Relaxed structures from a DFT study of Zr in place of Hf at the 180° domain wall on (010) in polar orthorhombic (Pca21) Hf0.5Zr0.5O2

They can include metastable forms and reference structures, such as a clean host or a free molecule. Learned potentials proposed many of the starting structures, and made any amorphous part.

The defect with the wall at one place (Hf35O144Zr37), relaxed in r2SCAN+rVV10:
216
Lattice="5.1317 5.1459 0 -5.1317 5.1459 0 -0.1267 0.0529 44.6386" pbc="T T T"
O -1.323 3.987 0.005
O 3.808 3.987 0.005
O -3.908 6.207 0.017
O 1.224 6.207 0.017
Hf -0.004 2.511 1.183
Zr -2.533 5.23 1.205
Zr 2.599 5.23 1.205
Hf -0.004 7.657 1.183
O 1.759 1.911 2.18
O -0.805 5.938 2.218
O 4.327 5.938 2.218
O 1.759 7.057 2.18
O -0.93 3.402 2.741
O -0.93 8.548 2.741
O -3.497 4.447 2.788
O 1.635 4.447 2.788
Zr -2.659 2.747 3.819
Zr 2.473 2.747 3.819
Hf -0.094 5.024 3.836
Hf -0.094 10.17 3.836
O 1.201 1.227 4.777
O -1.349 1.404 4.781
O 1.201 6.373 4.777
O -1.349 6.549 4.781
O 1.204 3.813 5.177
O -1.344 3.961 5.175
O 3.788 3.961 5.175
O 1.204 8.959 5.177
Hf -0.075 2.439 6.123
Zr -2.64 5.332 6.13
Zr 2.492 5.332 6.13
Hf -0.075 7.585 6.123
O 1.789 1.953 7.074
O -0.765 5.861 7.099
O 4.367 5.861 7.099
O 1.789 7.099 7.074
O -0.775 3.29 7.805
O -3.352 4.525 7.83
O 1.779 4.525 7.83
O -0.775 8.436 7.805
Zr -2.652 2.764 8.777
Zr 2.479 2.764 8.777
Hf -0.087 5.006 8.786
Hf -0.087 10.152 8.786
O 1.192 1.252 9.705
O -1.358 1.376 9.708
O 1.192 6.398 9.705
O -1.358 6.522 9.708
O 1.192 3.825 10.141
O -1.358 3.949 10.139
O 3.774 3.949 10.139
O 1.192 8.971 10.141
Hf -0.087 2.432 11.06
Zr -2.653 5.337 11.068
Zr 2.48 5.337 11.068
Hf -0.087 7.579 11.06
O 1.783 1.954 12.013
O -0.772 5.861 12.039
O 4.361 5.86 12.038
O 1.783 7.1 12.013
O -0.766 3.286 12.749
O -0.764 8.432 12.75
O -3.342 4.529 12.776
O 1.789 4.528 12.775
Zr -2.646 2.76 13.717
Zr 2.487 2.76 13.716
Hf -0.081 5.008 13.723
Hf -0.08 10.155 13.725
O -1.352 1.383 14.661
O -3.934 6.391 14.664
O 1.196 6.39 14.659
O -1.352 6.528 14.665
O 1.196 3.806 15.073
O -1.352 3.965 15.071
O 3.778 3.966 15.069
O 1.197 8.955 15.075
Hf -0.094 2.446 16.008
Zr -2.655 5.325 16.02
Zr 2.469 5.324 16.018
Hf -0.092 7.59 16.009
O 1.672 1.882 17.037
O 1.684 7.04 17.024
O -0.873 5.928 17.058
O 4.243 5.934 17.054
O -0.797 8.485 17.646
O -0.784 3.338 17.656
O -3.349 4.473 17.68
O 1.766 4.478 17.676
Zr -2.569 2.7 18.649
Zr 2.562 2.703 18.65
Hf -0.016 5.059 18.661
Zr -0.012 10.218 18.657
O 1.301 6.294 19.741
O -1.256 1.478 19.771
O -3.824 6.303 19.761
O -1.247 6.618 19.754
O 1.207 3.667 19.914
O -1.343 4.098 19.922
O 3.786 4.094 19.922
O 1.215 8.806 19.921
Hf -0.107 2.592 21.082
Zr -2.676 5.184 21.079
Zr 2.453 5.192 21.074
Hf -0.112 7.734 21.075
O 1.167 1.547 22.326
O -1.38 3.621 22.325
O -3.964 4.156 22.323
O 1.166 4.156 22.317
O -1.382 6.231 22.326
O 3.746 6.23 22.331
O 1.171 6.692 22.315
O -1.38 8.767 22.324
Zr 2.469 2.587 23.569
Hf -0.102 5.189 23.566
Hf 5.031 5.19 23.568
Zr 2.466 7.731 23.569
O 1.132 3.68 24.719
O -1.42 4.11 24.728
O 3.712 4.111 24.728
O 1.132 8.825 24.722
O 1.037 1.159 24.89
O -1.514 1.478 24.901
O 1.038 6.305 24.883
O -1.513 6.623 24.897
Hf -0.199 2.716 25.978
Zr -2.778 5.07 25.992
Zr 2.354 5.071 25.992
Hf -0.2 7.862 25.978
O -1.987 3.289 26.96
O 3.144 3.288 26.959
O 0.569 4.434 26.986
O 0.569 9.579 26.988
O 0.646 1.845 27.584
O -1.914 5.874 27.62
O 3.217 5.873 27.621
O 0.648 6.99 27.581
Hf -0.131 0.183 28.63
Hf -0.131 5.329 28.629
Zr -2.698 7.596 28.618
Zr 2.434 7.596 28.618
O 1.129 3.809 29.568
O -1.42 3.966 29.565
O 3.711 3.965 29.565
O 1.129 8.954 29.569
O -1.422 1.384 29.979
O -4.004 6.391 29.976
O 1.127 6.391 29.975
O -1.422 6.53 29.978
Hf -0.144 2.766 30.914
Zr -2.71 5.014 30.921
Zr 2.421 5.014 30.921
Hf -0.144 7.911 30.914
O -2.013 3.246 31.864
O 0.541 4.488 31.889
O -2.013 8.392 31.864
O 0.541 9.634 31.889
O 0.547 1.914 32.6
O -2.007 5.82 32.626
O 3.124 5.82 32.626
O 0.547 7.059 32.6
Hf -0.138 0.195 33.578
Hf -0.138 5.341 33.578
Zr -2.704 7.583 33.57
Zr 2.427 7.583 33.57
O 1.133 3.825 34.501
O -1.417 3.949 34.498
O 3.715 3.949 34.498
O 1.133 8.971 34.501
O -1.417 1.376 34.934
O -3.999 6.397 34.931
O 1.132 6.397 34.931
O -1.417 6.522 34.934
Hf -0.138 2.768 35.853
Zr -2.705 5.01 35.861
Zr 2.427 5.01 35.861
Hf -0.138 7.914 35.853
O -2.004 3.249 36.809
O 0.55 4.483 36.834
O -2.004 8.395 36.809
O 0.55 9.629 36.834
O 0.539 1.912 37.54
O 0.539 7.058 37.54
O -2.015 5.82 37.566
O 3.117 5.821 37.565
Hf -0.151 0.189 38.515
Hf -0.151 5.335 38.515
Zr -2.717 7.588 38.508
Zr 2.414 7.588 38.508
O 1.119 3.813 39.464
O -1.429 3.96 39.462
O 3.702 3.96 39.462
O 1.119 8.959 39.464
O -1.427 1.4 39.862
O -4.009 6.37 39.858
O 1.123 6.37 39.858
O -1.427 6.546 39.862
Hf -0.132 2.75 40.802
Zr -2.699 5.027 40.819
Zr 2.433 5.027 40.819
Hf -0.132 7.896 40.802
O -1.862 3.326 41.85
O -4.428 4.372 41.898
O 0.704 4.372 41.898
O -1.861 8.472 41.85
O 0.576 1.837 42.422
O 0.576 6.983 42.422
O -1.987 5.862 42.46
O 3.144 5.862 42.46
Zr 2.305 2.544 43.433
Zr 2.305 7.69 43.433
Hf -0.223 5.262 43.455
Hf 4.908 5.262 43.455
O -1.452 1.566 44.623
O 1.097 3.787 44.634
O -1.452 6.712 44.623
O 1.097 8.933 44.634

The defect with the wall at one place (Hf35O144Zr37), relaxed in r2SCAN+rVV10:
216
Lattice="5.1317 5.1459 0 -5.1317 5.1459 0 -0.1267 0.0529 44.6386" pbc="T T T"
O 1.223 3.733 -0.004
O -1.323 3.988 0.006
O 3.808 3.988 0.006
O -3.908 6.207 0.017
O 1.223 6.207 0.017
O 1.223 8.879 -0.004
Hf -0.005 2.512 1.183
Zr -2.533 5.231 1.205
Zr 2.599 5.231 1.205
Hf -0.005 7.658 1.183
O 1.757 1.912 2.18
O -0.806 5.939 2.219
O 4.326 5.939 2.219
O 1.757 7.058 2.18
O -0.932 3.404 2.74
O -0.932 8.55 2.74
O -3.499 4.448 2.788
O 1.633 4.448 2.788
Zr -2.66 2.748 3.818
Zr 2.472 2.748 3.818
Hf -0.095 5.025 3.836
Hf -0.095 10.171 3.836
O 1.199 1.229 4.776
O -1.35 1.405 4.781
O 1.199 6.374 4.776
O -1.35 6.551 4.781
O 1.203 3.815 5.177
O -1.345 3.962 5.174
O 3.787 3.962 5.174
O 1.203 8.961 5.177
Hf -0.076 2.439 6.122
Zr -2.641 5.333 6.129
Zr 2.491 5.333 6.129
Hf -0.076 7.585 6.122
O 1.789 1.955 7.072
O -0.765 5.862 7.098
O 4.367 5.862 7.098
O 1.789 7.101 7.072
O -0.775 3.291 7.805
O -3.353 4.527 7.83
O 1.779 4.527 7.83
O -0.775 8.437 7.805
Zr -2.653 2.765 8.776
Zr 2.478 2.766 8.777
Hf -0.088 5.007 8.785
Hf -0.088 10.153 8.785
O 1.191 1.254 9.702
O -1.359 1.377 9.705
O 1.191 6.4 9.702
O -1.359 6.522 9.705
O 1.191 3.829 10.141
O -1.359 3.949 10.138
O 3.773 3.948 10.139
O 1.191 8.974 10.141
Hf -0.086 2.432 11.058
Zr -2.652 5.34 11.065
Zr 2.48 5.34 11.066
Hf -0.086 7.579 11.058
O 1.793 1.961 12.004
O -0.762 5.856 12.03
O 4.371 5.855 12.029
O 1.792 7.107 12.004
O -0.762 3.283 12.751
O -3.339 4.534 12.778
O 1.792 4.534 12.778
O -0.761 8.429 12.753
Zr -2.653 2.767 13.716
Zr 2.48 2.766 13.715
Hf -0.087 5.005 13.722
Hf -0.087 10.152 13.725
O 1.19 1.258 14.64
O -1.361 1.375 14.64
O 1.19 6.403 14.639
O -1.359 6.52 14.643
O 1.191 3.828 15.08
O -1.358 3.948 15.077
O 3.772 3.948 15.078
O 1.191 8.975 15.082
Hf -0.087 2.436 15.994
Zr -2.651 5.34 16.005
Zr 2.475 5.339 16.003
Hf -0.087 7.577 15.996
O 1.778 1.95 16.955
O -0.766 5.856 16.972
O 4.355 5.859 16.965
O 1.783 7.1 16.952
O -0.754 3.28 17.693
O -3.321 4.527 17.715
O 1.798 4.529 17.716
O -0.765 8.424 17.687
Zr -2.64 2.762 18.658
Zr 2.489 2.76 18.659
Hf -0.075 5.01 18.663
Zr -0.079 10.163 18.66
O -1.352 1.393 19.616
O -3.923 6.396 19.612
O 1.202 6.391 19.603
O -1.345 6.53 19.604
O 1.201 3.812 20.015
O -1.346 3.97 20.011
O 3.78 3.962 20.017
O 1.208 8.952 20.02
Hf -0.087 2.451 20.956
Zr -2.65 5.325 20.965
Zr 2.478 5.327 20.965
Hf -0.088 7.593 20.951
O 1.693 1.9 21.968
O -0.867 5.933 22.002
O 4.264 5.933 22.002
O 1.691 7.045 21.966
O -0.789 3.346 22.596
O -3.362 4.487 22.625
O 1.767 4.486 22.624
O -0.786 8.49 22.596
Zr -2.573 2.705 23.591
Zr 2.562 2.706 23.591
Hf -0.018 5.062 23.605
Hf -0.018 10.207 23.604
O -1.255 1.473 24.698
O -3.836 6.299 24.687
O 1.295 6.299 24.687
O -1.255 6.618 24.699
O 1.203 3.667 24.856
O -1.348 4.098 24.864
O 3.784 4.098 24.864
O 1.203 8.813 24.856
Hf -0.114 2.587 26.016
Zr -2.684 5.19 26.014
Zr 2.448 5.19 26.014
Hf -0.114 7.733 26.017
O 1.166 1.547 27.257
O -1.381 3.619 27.266
O -3.965 4.157 27.26
O 1.167 4.156 27.261
O -1.387 6.229 27.266
O 3.745 6.229 27.266
O 1.166 6.693 27.257
O -1.381 8.766 27.266
Zr 2.464 2.586 28.507
Hf -0.106 5.187 28.505
Hf 5.025 5.187 28.505
Zr 2.464 7.732 28.507
O 1.129 3.677 29.66
O -1.423 4.109 29.668
O 3.709 4.109 29.668
O 1.129 8.823 29.66
O 1.033 1.156 29.825
O -1.517 1.476 29.837
O 1.034 6.302 29.824
O -1.518 6.622 29.837
Hf -0.203 2.713 30.917
Zr -2.782 5.07 30.931
Zr 2.35 5.07 30.931
Hf -0.203 7.859 30.917
O -1.988 3.288 31.899
O 3.144 3.288 31.9
O 0.568 4.429 31.927
O 0.568 9.575 31.927
O 0.647 1.841 32.519
O 0.647 6.987 32.519
O -1.914 5.873 32.558
O 3.217 5.874 32.558
Hf -0.134 0.18 33.567
Hf -0.134 5.326 33.567
Zr -2.701 7.595 33.556
Zr 2.43 7.595 33.556
O 1.126 3.805 34.51
O -1.424 3.966 34.507
O 3.708 3.966 34.507
O 1.126 8.951 34.51
O -1.425 1.385 34.915
O -4.008 6.386 34.912
O 1.124 6.386 34.912
O -1.425 6.531 34.915
Hf -0.145 2.761 35.854
Zr -2.712 5.014 35.862
Zr 2.42 5.014 35.861
Hf -0.145 7.907 35.854
O -2 3.253 36.814
O 0.555 4.477 36.839
O -2 8.399 36.814
O 0.555 9.623 36.839
O 0.551 1.905 37.532
O 0.551 7.051 37.532
O -2.004 5.825 37.558
O 3.128 5.825 37.558
Hf -0.149 0.187 38.514
Hf -0.149 5.333 38.514
Zr -2.716 7.589 38.507
Zr 2.415 7.589 38.507
O 1.119 3.81 39.467
O -1.429 3.962 39.464
O 3.703 3.962 39.464
O 1.119 8.956 39.467
O -1.427 1.401 39.86
O -4.009 6.368 39.856
O 1.123 6.368 39.856
O -1.427 6.547 39.86
Hf -0.132 2.749 40.803
Zr -2.699 5.027 40.82
Zr 2.433 5.027 40.821
Hf -0.132 7.895 40.803
O -1.856 3.329 41.854
O -4.422 4.367 41.902
O 0.709 4.367 41.902
O -1.856 8.475 41.854
O 0.58 1.833 42.419
O 0.58 6.979 42.419
O -1.983 5.865 42.458
O 3.148 5.865 42.458
Zr 2.304 2.545 43.433
Zr 2.304 7.69 43.432
Hf -0.223 5.261 43.455
Hf 4.908 5.261 43.455
O -1.453 1.567 44.622
O -1.453 6.713 44.623
